Relaxed structures from a DFT study of As on Si's site next to As on Si's site in Si (Fd-3m)

They can include metastable forms and reference structures, such as a clean host or a free molecule. Learned potentials proposed many of the starting structures, and made any amorphous part.

A periodic cell (As2Si254), relaxed in HSE06:
256
Lattice="-10.8781 10.8781 10.8781 10.8781 -10.8781 10.8781 10.8781 10.8781 -10.8781" pbc="T T T"
Si 6.793 9.512 -6.793
Si 6.799 14.953 -6.795
As 11.62 8.902 -6.182
Si 10.878 5.443 -5.44
Si 16.311 5.443 -5.437
Si 13.653 8.075 -5.355
Si 8.161 8.159 -5.44
Si 5.438 10.88 -5.437
Si 10.793 10.934 -5.355
Si 8.161 13.592 -5.437
Si 14.955 4.076 -4.072
Si 6.796 6.803 -4.083
Si 4.077 9.52 -4.079
Si 6.794 12.237 -4.072
Si 4.075 14.964 -4.073
Si 12.249 6.749 -4.029
Si 9.467 9.53 -4.029
Si 8.163 5.445 -2.725
Si 13.596 5.391 -2.672
Si 5.435 8.16 -2.719
Si 10.878 8.159 -2.723
Si 2.717 10.879 -2.719
Si 8.11 10.877 -2.672
Si 5.435 13.602 -2.719
Si 2.716 16.325 -2.71
Si 14.958 1.357 -1.358
Si 6.804 4.085 -1.366
Si 4.076 6.802 -1.363
Si 9.521 6.803 -1.358
Si 14.955 6.791 -1.356
Si 12.231 9.512 -1.355
Si 4.076 12.24 -1.358
Si 9.51 12.237 -1.356
Si 1.355 14.959 -1.355
Si 12.233 4.047 -1.328
Si 6.766 9.515 -1.328
Si 0.027 0.013 0.006
Si 10.879 -0.002 0
Si 16.317 -0.003 0.001
Si 2.739 2.743 -0.024
Si 8.169 2.728 -0.008
Si 13.599 2.699 0.02
Si 10.878 5.438 0.003
Si 5.446 5.45 -0.008
Si 2.717 8.161 0
Si 8.157 8.16 0.003
Si 5.418 10.88 0.02
Si 2.716 13.599 0.001
Si -0.003 16.321 0.006
Si 4.1 -1.305 1.338
Si 20.4 -1.337 1.35
Si 1.414 1.382 1.338
Si 6.814 1.37 1.35
Si 4.089 4.095 1.35
Si 1.382 17.681 1.35
Si 12.238 1.347 1.373
Si 17.677 1.36 1.36
Si -1.35 4.073 1.356
Si 9.521 4.082 1.362
Si 14.958 4.077 1.362
Si 1.358 6.801 1.358
Si 6.801 6.802 1.362
Si 12.239 6.798 1.361
Si 4.065 9.519 1.373
Si 9.517 9.52 1.361
Si 1.356 12.237 1.359
Si 6.796 12.24 1.362
Si 4.078 14.958 1.36
Si 5.432 -2.691 2.706
Si 10.877 -2.72 2.719
Si 8.162 0.004 2.715
Si 13.598 -0.008 2.728
Si 19.029 -0.004 2.723
Si 0.027 2.714 2.706
Si 5.462 2.743 2.699
Si 10.879 2.719 2.721
Si 16.317 2.718 2.722
Si -2.713 5.43 2.722
Si 2.723 5.444 2.715
Si 8.163 5.445 2.721
Si 13.598 5.438 2.721
Si -0.002 8.159 2.719
Si 5.438 8.161 2.721
Si 10.877 8.158 2.719
Si 2.711 10.879 2.728
Si 8.157 10.879 2.721
Si -0.003 13.597 2.718
Si 5.437 13.599 2.722
Si 2.715 16.31 2.723
Si -0.085 18.953 2.663
As 2.656 -0.062 2.782
Si 4.1 1.382 4.024
Si 9.516 -4.078 4.079
Si 6.802 -1.356 4.075
Si 12.236 -1.364 4.083
Si -1.356 1.37 4.056
Si 9.519 1.361 4.08
Si 14.956 1.36 4.083
Si 1.363 4.084 4.075
Si 6.808 4.089 4.08
Si 12.238 4.08 4.081
Si -1.359 6.797 4.079
Si 4.08 6.801 4.08
Si 9.521 6.802 4.081
Si -4.08 9.517 4.078
Si 1.355 9.517 4.083
Si 6.799 9.519 4.081
Si 12.233 9.514 4.08
Si -1.361 12.237 4.078
Si 4.079 12.237 4.083
Si 1.353 14.953 4.085
Si 6.794 14.959 4.083
Si -1.411 17.627 4.067
Si 10.876 -5.438 5.438
Si 16.313 -5.44 5.438
Si 8.157 -2.718 5.438
Si 13.598 -2.72 5.439
Si 5.432 0.013 5.411
Si 10.877 0 5.44
Si 2.732 2.714 5.411
Si 8.16 2.722 5.438
Si 13.597 2.722 5.443
Si -5.44 5.438 5.441
Si 0 5.438 5.438
Si 5.441 5.441 5.438
Si 10.878 5.44 5.44
Si -2.719 8.157 5.438
Si 2.719 8.159 5.44
Si 8.159 8.16 5.44
Si -0.001 10.879 5.439
Si 5.441 10.878 5.443
Si -2.721 13.594 5.438
Si 2.72 13.597 5.441
Si 9.517 -6.797 6.798
Si 14.954 -6.796 6.795
Si 6.796 -4.077 6.797
Si 12.236 -4.076 6.796
Si 9.516 -1.359 6.797
Si 4.088 -1.337 6.795
Si 1.382 1.37 6.795
Si 6.791 1.363 6.788
Si 12.236 1.361 6.8
Si -1.359 4.077 6.797
Si 4.082 4.072 6.788
Si 9.518 4.081 6.8
Si -4.078 6.798 6.798
Si 1.359 6.797 6.797
Si 6.8 6.8 6.8
Si 12.238 6.8 6.801
Si -6.798 9.517 6.797
Si -1.357 9.517 6.796
Si 4.08 9.518 6.8
Si 9.519 9.519 6.801
Si -4.077 12.235 6.795
Si 1.361 12.237 6.8
Si 6.804 12.234 6.805
Si -1.357 14.955 6.795
Si -5.432 13.606 8.147
Si 10.878 -8.156 8.156
Si 8.156 -5.439 8.158
Si 13.595 -5.433 8.153
Si 5.432 -2.722 8.155
Si 10.876 -2.718 8.157
Si 2.715 -0.004 8.165
Si 8.149 -0.003 8.151
Si -0.003 2.714 8.155
Si 5.437 2.718 8.155
Si 10.875 2.72 8.159
Si -2.72 5.437 8.158
Si 2.716 5.43 8.151
Si 8.158 5.44 8.16
Si -5.437 8.159 8.156
Si 0 8.157 8.157
Si 5.439 8.156 8.16
Si 10.879 8.16 8.159
Si -8.155 10.882 8.154
Si -2.715 10.877 8.153
Si 2.72 10.877 8.159
Si 8.165 10.875 8.168
Si 0 13.594 8.159
Si 5.443 13.594 8.159
Si 9.528 -9.515 9.525
Si 6.8 -6.8 9.519
Si 12.237 -6.789 9.509
Si 9.517 -4.078 9.516
Si 6.794 -1.364 9.517
Si 12.235 -1.359 9.518
Si 4.078 1.359 9.518
Si 9.511 1.356 9.512
Si -4.081 4.081 9.519
Si 1.355 4.075 9.517
Si 6.797 4.078 9.517
Si -6.796 6.81 9.525
Si -1.36 6.798 9.516
Si 4.075 6.792 9.512
Si 9.519 6.801 9.52
Si -9.515 9.522 9.514
Si -4.07 9.518 9.509
Si 1.36 9.517 9.518
Si 6.799 9.514 9.523
Si -6.79 12.248 9.502
Si -1.357 12.235 9.515
Si 8.161 -8.16 10.879
Si 5.443 -5.439 10.881
Si 10.878 -5.437 10.875
Si 2.72 -2.722 10.878
Si 8.157 -2.722 10.878
Si -0.003 0.002 10.878
Si 5.437 -0.003 10.877
Si 10.874 0 10.875
Si -2.721 2.724 10.881
Si 2.716 2.718 10.877
Si 8.157 2.716 10.874
Si -5.441 5.442 10.879
Si -0.003 5.438 10.878
Si 5.435 5.439 10.874
Si -8.146 8.187 10.884
Si -2.718 8.159 10.875
Si 2.719 8.155 10.875
Si 8.161 8.156 10.884
Si -5.416 10.899 10.854
Si 6.804 -4.086 12.242
Si 4.079 -1.363 12.238
Si 9.516 -1.36 12.236
Si 1.356 1.36 12.238
Si 6.796 1.357 12.236
Si -1.367 4.086 12.242
Si 4.076 4.077 12.236
Si 9.51 4.076 12.239
Si -4.087 6.809 12.235
Si 1.358 6.797 12.236
Si 6.794 6.791 12.239
Si -1.359 9.517 12.236
Si 4.078 9.515 12.237
Si 5.441 -2.723 13.598
Si 2.711 -0.008 13.596
Si 8.157 -0.001 13.596
Si -0.004 2.722 13.598
Si 5.418 2.699 13.595
Si -2.73 5.447 13.601
Si 2.717 5.438 13.596
Si 8.11 5.391 13.598
Si 5.438 8.156 13.596
Si -6.79 6.803 14.934
Si 4.08 -4.081 14.958
Si 4.065 1.347 14.957
Si -1.362 1.361 14.958
Si 6.766 4.047 14.961
Si 1.357 4.08 14.956
Si 4.077 6.798 14.956
Si 2.719 -2.72 16.317
Si -0.002 0 16.317
Si 5.438 -0.002 16.315
Si -2.721 2.72 16.319
Si 2.717 2.719 16.315
Si 1.358 1.361 17.675

A periodic cell (As2Si254, charge +2), relaxed in DD-r2SCAN (8.5% exact exchange):
256
Lattice="-10.8755 10.8755 10.8755 10.8755 -10.8755 10.8755 10.8755 10.8755 -10.8755" pbc="T T T"
Si 10.853 8.173 -8.147
Si 14.936 6.788 -6.775
Si 12.225 9.5 -6.775
Si 9.51 12.236 -6.796
Si 5.438 5.438 -5.437
Si 10.874 5.437 -5.433
Si 8.153 8.159 -5.437
Si 5.435 10.876 -5.436
Si 9.513 4.076 -4.075
Si 14.95 4.077 -4.075
Si 6.795 6.796 -4.078
Si 12.229 6.792 -4.068
Si 4.078 9.515 -4.078
Si 9.514 9.513 -4.076
Si 6.797 12.232 -4.079
Si 4.086 14.95 -4.081
Si 5.446 2.726 -2.725
Si 10.877 2.72 -2.719
Si 16.313 2.719 -2.718
Si 2.719 5.443 -2.72
Si 8.157 5.44 -2.72
Si 13.595 5.436 -2.714
Si 5.438 8.158 -2.72
Si 10.873 8.158 -2.714
Si 8.155 10.876 -2.718
Si 5.436 13.589 -2.718
Si 4.061 1.381 -1.368
Si 9.521 1.359 -1.358
Si 14.951 1.361 -1.36
Si 6.796 4.084 -1.358
Si 12.233 4.077 -1.357
Si 4.077 6.801 -1.36
Si 9.514 6.797 -1.357
Si 14.952 6.796 -1.355
Si 6.797 9.515 -1.36
Si 12.233 9.516 -1.355
Si 4.079 12.227 -1.361
Si 1.358 14.937 -1.359
Si 10.882 0.002 -0.001
Si 16.308 0.001 0.001
Si 21.729 0.009 0.017
Si 2.718 2.74 0.001
Si 8.158 2.722 -0.008
Si 13.594 2.719 0
Si 19.029 2.72 0.003
Si -0.003 5.443 0.002
Si 5.438 5.445 -0.001
Si 10.873 5.436 -0.001
Si 2.717 8.158 0
Si 8.156 8.158 0
Si 13.593 8.156 0.002
Si 5.438 10.872 0.001
Si 2.717 13.58 -0.001
Si 8.156 13.592 0.003
Si 5.446 16.292 0.017
As 2.68 18.994 -0.038
Si 1.349 1.381 1.344
Si 9.529 -1.358 1.361
Si 14.952 -1.359 1.36
Si 20.369 -1.359 1.36
As 4.115 -1.322 1.397
Si 6.81 1.373 1.384
Si 12.238 1.36 1.361
Si 17.667 1.361 1.359
Si 4.078 4.093 1.361
Si 9.515 4.078 1.363
Si 14.953 4.078 1.359
Si 1.357 6.801 1.36
Si 6.797 6.801 1.361
Si 12.232 6.796 1.359
Si -1.361 9.515 1.36
Si 4.078 9.515 1.36
Si 9.515 9.516 1.359
Si 1.356 12.227 1.362
Si 6.797 12.23 1.359
Si 4.077 14.933 1.36
Si -1.364 14.951 1.369
Si 1.306 17.621 1.416
Si 10.882 -2.721 2.721
Si 16.308 -2.719 2.721
Si 8.173 0 2.72
Si 13.594 0.001 2.721
Si 19.021 0.005 2.724
Si -0.008 2.726 2.729
Si 5.437 2.736 2.719
Si 10.877 2.719 2.717
Si 16.31 2.72 2.72
Si -2.72 5.438 2.72
Si 2.716 5.445 2.721
Si 8.155 5.44 2.717
Si 13.593 5.437 2.716
Si -0.002 8.158 2.72
Si 5.438 8.158 2.721
Si 10.873 8.156 2.716
Si -2.719 10.876 2.717
Si 2.718 10.872 2.721
Si 8.157 10.873 2.72
Si -0.001 13.589 2.718
Si 5.442 13.585 2.724
Si 2.734 16.292 2.728
Si 2.662 0.052 2.771
Si 9.521 -4.078 4.079
Si 14.951 -4.079 4.08
Si 12.238 -1.359 4.08
Si 17.667 -1.361 4.08
Si 6.81 -1.335 4.092
Si 4.102 1.373 4.092
Si 9.522 1.365 4.084
Si 14.954 1.361 4.08
Si -4.078 4.077 4.076
Si 1.359 4.084 4.079
Si 6.801 4.086 4.084
Si 12.236 4.079 4.076
Si -1.36 6.796 4.078
Si 4.078 6.801 4.08
Si 9.515 6.799 4.076
Si 1.357 9.515 4.08
Si 6.797 9.517 4.08
Si -1.362 12.232 4.08
Si 4.076 12.23 4.08
Si 1.349 14.947 4.085
Si 6.797 14.949 4.079
Si -4.082 14.952 4.08
Si -1.368 17.663 4.085
Si 5.446 -5.444 5.445
Si 10.877 -5.439 5.44
Si 8.158 -2.728 5.441
Si 13.594 -2.719 5.439
Si -0.008 0.009 5.445
Si 10.877 -0.002 5.438
Si -2.723 2.721 5.44
Si 2.709 2.722 5.441
Si 8.155 2.719 5.438
Si 13.59 2.719 5.438
Si -0.002 5.44 5.44
Si 5.435 5.44 5.438
Si 10.869 5.433 5.431
Si -2.719 8.16 5.436
Si 2.717 8.158 5.439
Si 8.156 8.153 5.438
Si 13.592 8.156 5.424
Si -0.001 10.876 5.438
Si 5.437 10.873 5.44
Si -2.718 13.596 5.436
Si 2.721 13.592 5.439
Si 2.718 -2.719 5.459
Si 5.437 0 5.455
Si 9.513 -6.795 6.796
Si 14.95 -6.795 6.797
Si 6.796 -4.078 6.803
Si 12.233 -4.076 6.797
Si 4.078 -1.358 6.812
Si 9.515 -1.356 6.797
Si 1.359 1.359 6.803
Si 6.801 1.365 6.805
Si 12.236 1.357 6.798
Si -1.358 4.076 6.796
Si 4.08 4.078 6.797
Si 9.515 4.078 6.798
Si -4.073 6.788 6.791
Si 1.36 6.797 6.796
Si 6.794 6.799 6.798
Si 12.234 6.797 6.781
Si -1.358 9.513 6.797
Si 4.076 9.516 6.797
Si 9.512 9.525 6.794
Si -4.079 12.236 6.793
Si 1.357 12.234 6.798
Si 6.794 12.236 6.796
Si 13.569 5.424 8.143
Si 10.861 8.133 8.144
Si -5.43 8.173 8.136
Si 10.874 -8.152 8.157
Si 8.157 -5.439 8.16
Si 5.438 -2.721 8.165
Si 10.873 -2.72 8.156
Si 2.716 0.002 8.165
Si 8.155 -0.002 8.159
Si 13.593 -0.004 8.156
Si -0.002 2.72 8.16
Si 5.434 2.719 8.159
Si 10.869 2.712 8.152
Si -2.715 5.437 8.156
Si 2.717 5.436 8.156
Si 8.148 5.433 8.152
Si 0.004 8.158 8.156
Si 5.433 8.156 8.156
Si -2.713 10.885 8.151
Si 2.719 10.877 8.156
Si 8.15 10.875 8.157
Si 6.795 -6.797 9.516
Si 12.229 -6.787 9.512
Si 9.514 -4.076 9.516
Si 6.797 -1.359 9.52
Si 12.233 -1.36 9.515
Si -1.36 1.359 9.516
Si 4.078 1.36 9.52
Si 9.515 1.357 9.519
Si -4.073 4.071 9.507
Si 1.361 4.077 9.516
Si 6.794 4.079 9.519
Si -6.743 6.745 9.464
Si -1.351 6.792 9.512
Si 4.076 6.796 9.515
Si 9.498 6.797 9.517
Si -4.058 9.5 9.507
Si 1.362 9.516 9.515
Si 6.789 9.518 9.515
Si -5.387 10.928 10.821
Si 5.438 -5.439 10.877
Si 8.156 -2.719 10.877
Si -0.002 0.001 10.877
Si 5.438 0.001 10.877
Si 10.874 -0.004 10.875
Si 2.717 2.719 10.877
Si 8.155 2.719 10.873
Si 0.004 5.436 10.877
Si 5.433 5.437 10.875
Si 10.861 5.424 10.852
Si -2.699 8.157 10.876
Si 2.719 8.156 10.876
Si 8.141 8.155 10.875
Si 9.514 -6.795 12.232
Si 6.797 -4.079 12.234
Si 4.078 -1.359 12.234
Si 1.357 1.361 12.234
Si 6.797 1.361 12.237
Si -1.358 4.077 12.232
Si 4.076 4.078 12.236
Si -4.058 6.788 12.219
Si 1.362 6.796 12.235
Si 6.789 6.795 12.237
Si 5.438 -2.718 13.591
Si 2.718 0.001 13.591
Si -0.001 2.719 13.596
Si 5.437 2.72 13.593
Si -2.713 5.431 13.604
Si 2.719 5.436 13.596
Si 8.15 5.438 13.594
Si -5.387 8.101 13.647
Si 4.079 -4.08 14.947
Si 1.356 -1.357 14.947
Si 6.798 -1.361 14.95
Si 4.076 1.361 14.95
Si -1.362 1.361 14.952
Si 1.357 4.078 14.954
Si 5.436 -5.438 16.308
Si -0.001 -0.001 16.308
Si 5.442 0.005 16.304
Si -2.718 2.716 16.316
Si 2.721 2.72 16.311
Si 4.077 -1.359 17.652
Si 1.349 1.366 17.666
Si 2.734 0.009 19.011
Si 1.306 -1.304 20.34
Si -1.368 1.366 20.383

A periodic cell (As2Si254, charge +1, net moment 1 μB), relaxed in DD-r2SCAN (8.5% exact exchange):
256
Lattice="-10.8755 10.8755 10.8755 10.8755 -10.8755 10.8755 10.8755 10.8755 -10.8755" pbc="T T T"
Si 10.874 10.866 -10.867
Si 10.874 8.165 -8.165
Si 6.796 9.514 -6.797
Si 9.515 12.234 -6.798
Si 5.438 5.435 -5.435
Si 10.876 5.439 -5.437
Si 8.16 8.157 -5.442
Si 5.437 10.875 -5.438
Si 4.077 4.074 -4.074
Si 9.515 4.078 -4.078
Si 14.953 4.083 -4.082
Si 6.8 6.797 -4.081
Si 12.233 6.796 -4.074
Si 4.079 9.514 -4.079
Si 9.52 9.515 -4.082
Si 6.798 12.234 -4.079
Si 5.441 2.715 -2.715
Si 10.876 2.72 -2.72
Si 16.313 2.722 -2.722
Si 2.72 5.438 -2.719
Si 8.157 5.439 -2.72
Si 13.596 5.438 -2.718
Si 5.44 8.157 -2.721
Si 10.875 8.158 -2.718
Si 2.72 10.872 -2.719
Si 8.159 10.876 -2.722
Si 5.436 13.592 -2.72
Si 9.518 1.361 -1.358
Si 14.953 1.362 -1.362
Si 6.798 4.081 -1.358
Si 12.235 4.079 -1.359
Si 4.079 6.799 -1.361
Si 9.516 6.798 -1.359
Si 1.363 9.515 -1.355
Si 6.799 9.516 -1.362
Si 4.08 12.231 -1.361
Si 4.081 17.6 -1.432
Si 4.07 1.36 -1.35
As 2.615 18.929 -0.103
Si 10.879 0.002 -0.002
Si 16.311 0.002 -0.001
Si 5.51 0.072 -0.002
Si 2.721 2.73 0.003
Si 8.178 2.74 -0.002
Si 13.595 2.72 -0.001
Si 0 5.438 0.002
Si 5.439 5.442 -0.002
Si 10.883 5.446 -0.002
Si 2.72 8.156 0.002
Si 8.157 8.158 -0.001
Si 0 10.872 0.002
Si 5.439 10.873 -0.001
Si 2.715 13.584 -0.003
Si 5.428 16.312 0.008
Si 9.525 -1.357 1.363
Si 1.368 1.36 1.352
Si 6.836 1.399 1.386
Si 12.238 1.359 1.358
Si 17.671 1.359 1.358
Si -1.355 4.074 1.359
Si 4.081 4.088 1.363
Si 9.529 4.092 1.362
Si 14.955 4.077 1.358
Si 1.357 6.799 1.361
Si 6.797 6.8 1.358
Si 12.239 6.801 1.359
Si -1.361 9.514 1.361
Si 4.076 9.516 1.358
Si 9.515 9.518 1.358
Si 1.357 12.231 1.362
Si 6.797 12.234 1.358
Si 4.075 14.942 1.357
Si 1.286 17.6 1.362
As 4.181 -1.256 1.463
Si 10.879 -2.721 2.721
Si 16.311 -2.72 2.721
Si 8.177 0.007 2.726
Si 13.594 -0.004 2.715
Si 19.028 0.001 2.72
Si 0.004 2.715 2.723
Si 5.444 2.74 2.726
Si 10.881 2.721 2.715
Si 16.313 2.718 2.718
Si -2.716 5.435 2.72
Si 2.716 5.442 2.721
Si 8.158 5.443 2.715
Si 13.596 5.438 2.716
Si -0.003 8.157 2.722
Si 5.433 8.157 2.715
Si 10.875 8.159 2.716
Si -2.72 10.875 2.719
Si 2.717 10.873 2.721
Si 8.156 10.876 2.718
Si -0.002 13.592 2.718
Si 5.438 13.591 2.72
Si 2.726 16.312 2.71
Si 5.509 -2.722 2.792
Si 2.716 0.072 2.792
Si 4.069 -4.069 4.08
Si 9.518 -4.077 4.08
Si 14.953 -4.081 4.081
Si 1.368 -1.368 4.08
Si 12.238 -1.361 4.078
Si 6.836 -1.333 4.118
Si 4.104 1.399 4.118
Si 9.528 1.366 4.086
Si 14.955 1.351 4.071
Si -4.077 4.077 4.077
Si 1.36 4.081 4.08
Si 6.804 4.091 4.086
Si 12.238 4.076 4.073
Si -1.363 6.797 4.082
Si 4.076 6.8 4.078
Si 9.514 6.801 4.073
Si -4.079 9.514 4.078
Si 1.356 9.516 4.081
Si 6.789 9.518 4.071
Si -1.361 12.234 4.08
Si 4.076 12.234 4.079
Si -4.08 14.953 4.08
Si 1.355 14.958 4.075
Si 6.795 14.953 4.077
Si -1.356 17.669 4.075
Si 5.441 -5.434 5.434
Si 10.876 -5.44 5.439
Si 2.721 -2.716 5.45
Si 13.595 -2.721 5.439
Si 0.003 0.004 5.434
Si 10.881 -0.004 5.44
Si -2.719 2.719 5.438
Si 8.157 2.72 5.439
Si 13.592 2.705 5.424
Si -0.002 5.439 5.439
Si 5.433 5.443 5.44
Si 10.868 5.431 5.425
Si 16.311 5.436 5.435
Si -2.724 8.157 5.442
Si 2.717 8.158 5.439
Si 8.142 8.155 5.424
Si 13.591 8.154 5.428
Si -0.003 10.876 5.441
Si 5.437 10.876 5.438
Si 10.873 10.874 5.436
Si -2.719 13.595 5.438
Si 2.719 13.598 5.434
Si 8.178 -2.721 5.46
Si 5.444 0.007 5.459
Si 2.716 2.74 5.46
Si 9.515 -6.798 6.797
Si 6.798 -4.077 6.8
Si 12.235 -4.079 6.798
Si 4.081 -1.357 6.808
Si 9.529 -1.358 6.811
Si 1.36 1.361 6.8
Si 6.804 1.366 6.81
Si 12.238 1.354 6.796
Si -1.36 4.078 6.797
Si 4.08 4.092 6.811
Si 9.515 4.077 6.797
Si 14.956 4.057 6.776
Si -4.083 6.793 6.801
Si 1.359 6.798 6.798
Si 6.791 6.801 6.796
Si 12.227 6.79 6.776
Si -1.364 9.515 6.802
Si 4.076 9.518 6.797
Si 9.494 9.518 6.776
Si -4.08 12.234 6.797
Si 1.358 12.238 6.795
Si 6.796 12.237 6.796
Si 10.868 2.706 8.15
Si 8.143 5.431 8.15
Si 13.568 5.398 8.117
Si 10.835 8.13 8.117
Si 10.876 -8.156 8.158
Si 8.157 -5.44 8.158
Si 5.439 -2.721 8.161
Si 10.883 -2.721 8.165
Si 2.716 0.002 8.161
Si 8.158 -0.004 8.162
Si -0.002 2.72 8.158
Si 5.433 2.721 8.163
Si -2.719 5.439 8.158
Si 2.716 5.446 8.165
Si -5.447 8.165 8.156
Si 0 8.158 8.157
Si 5.434 8.159 8.157
Si -8.149 10.866 8.156
Si -2.723 10.879 8.161
Si 2.719 10.879 8.154
Si 8.154 10.874 8.155
Si 12.162 9.519 9.444
Si 6.8 -6.8 9.516
Si 12.233 -6.794 9.515
Si 4.079 -4.08 9.519
Si 9.516 -4.079 9.517
Si 1.357 -1.358 9.519
Si 6.797 -1.361 9.52
Si -1.363 1.362 9.516
Si 4.076 1.359 9.52
Si 9.514 1.354 9.52
Si -4.083 4.082 9.513
Si 1.359 4.079 9.517
Si 6.791 4.076 9.52
Si 12.227 4.057 9.509
Si -1.356 6.796 9.515
Si 4.077 6.801 9.521
Si 9.494 6.79 9.509
Si -4.078 9.508 9.525
Si 1.361 9.517 9.515
Si 6.792 9.518 9.515
Si 10.835 5.398 10.85
Si 8.16 -8.161 10.877
Si 5.44 -5.44 10.876
Si 2.72 -2.718 10.876
Si 8.157 -2.721 10.877
Si -0.003 0.003 10.876
Si 5.433 -0.004 10.876
Si -2.724 2.723 10.877
Si 2.717 2.72 10.877
Si 8.142 2.705 10.874
Si 0 5.438 10.877
Si 5.434 5.438 10.878
Si -2.708 8.159 10.879
Si 2.718 8.158 10.877
Si 8.146 8.154 10.873
Si 6.799 -4.081 12.235
Si 4.076 -1.361 12.236
Si 1.356 1.362 12.235
Si 6.789 1.351 12.237
Si -1.364 4.083 12.235
Si 4.076 4.077 12.237
Si 9.494 4.057 12.238
Si -4.078 6.806 12.227
Si 1.361 6.796 12.236
Si 6.792 6.795 12.238
Si 4.078 9.515 12.234
Si 9.504 9.513 12.233
Si 5.439 -2.72 13.593
Si 2.717 0.002 13.593
Si -0.004 2.722 13.595
Si 5.436 2.719 13.595
Si -2.724 5.442 13.599
Si 2.718 5.435 13.598
Si 8.154 5.436 13.593
Si 4.08 -4.08 14.95
Si 1.357 -1.357 14.95
Si -1.361 1.361 14.953
Si 4.076 1.359 14.953
Si 1.358 4.075 14.957
Si 5.438 0.001 16.31
Si -2.719 2.719 16.314
Si 2.719 2.714 16.317
Si 4.075 -1.362 17.661
Si 1.355 1.355 17.677
Si -1.356 1.355 20.388
